Relaxed surfaces of Ta2NbN3 (P-6)

Miller indices refer to the conventional cell with roughly a = 5.2 Å, c = 2.9 Å. A slab's termination, or an adsorbate's site, needn't be the most stable one. Unless it was free, the lattice is the bulk crystal's, which may come from another functional.

A (10-11) slab (9 N, 3 Nb and 6 Ta atoms), relaxed in RPBE with the first 10 atoms held:
18
Lattice="5.2585 0 0 2.6293 5.4179 0 0 0 21.7586" pbc="T T F"
N 0.995 1.603 6.307
Nb 5.294 3.258 6.855
N 5.888 5.4 7.135
Ta 5.265 0.097 7.187
Ta 2.655 1.983 7.547
N 3.62 3.956 8.112
N 6.298 3.076 8.667
Nb 5.259 4.937 9.214
N 3.207 1.603 9.616
Ta 5.259 1.59 9.625
Ta 2.635 3.652 10.023
N 1.018 0.084 10.572
N 6.29 4.629 11.139
Nb 2.662 1.183 11.707
Ta 5.28 3.086 12.076
N 3.265 3.24 12.112
Ta 2.69 5.33 12.375
N 0.979 1.574 12.965

A (10-11) slab with CO added as an adsorbate (1 C, 9 N, 3 Nb, 1 O and 6 Ta atoms), relaxed in RPBE with the first 10 atoms held:
20
Lattice="5.2585 0 0 2.6293 5.4179 0 0 0 21.7586" pbc="T T F"
N 0.995 1.603 6.307
Nb 5.294 3.258 6.855
N 5.888 5.4 7.135
Ta 5.265 0.097 7.187
Ta 2.655 1.983 7.547
N 3.62 3.956 8.112
N 6.298 3.076 8.667
Nb 5.259 4.937 9.214
N 3.207 1.603 9.616
Ta 5.259 1.59 9.625
Ta 2.637 3.67 10.034
N 1.035 0.087 10.551
N 6.259 4.633 11.135
Nb 2.619 1.194 11.69
Ta 5.259 3.077 12.057
N 3.263 3.233 12.082
Ta 7.833 5.333 12.45
N 0.957 1.574 12.937
C 6.816 5.15 14.348
O 6.336 5.122 15.407

A (10-11) slab with CO added as an adsorbate (1 C, 9 N, 3 Nb, 1 O and 6 Ta atoms), relaxed in RPBE with the first 10 atoms held:
20
Lattice="5.2585 0 0 2.6293 5.4179 0 0 0 21.7586" pbc="T T F"
N 0.975 1.581 6.288
Ta 2.681 5.337 6.872
N 3.261 3.245 7.14
Ta 5.276 3.09 7.179
Nb 2.658 1.188 7.547
N 6.285 4.634 8.114
N 1.012 0.09 8.667
Ta 2.629 3.661 9.222
N 3.207 1.603 9.642
Ta 5.259 1.59 9.634
Nb 5.272 4.924 10.043
N 6.32 3.076 10.557
N 3.6 3.949 11.14
Ta 2.622 1.975 11.695
Ta 5.258 0.105 12.057
N 5.892 5.411 12.091
Nb 5.191 3.258 12.465
N 0.972 1.605 12.933
C 4.099 3.401 14.331
O 3.58 3.418 15.373
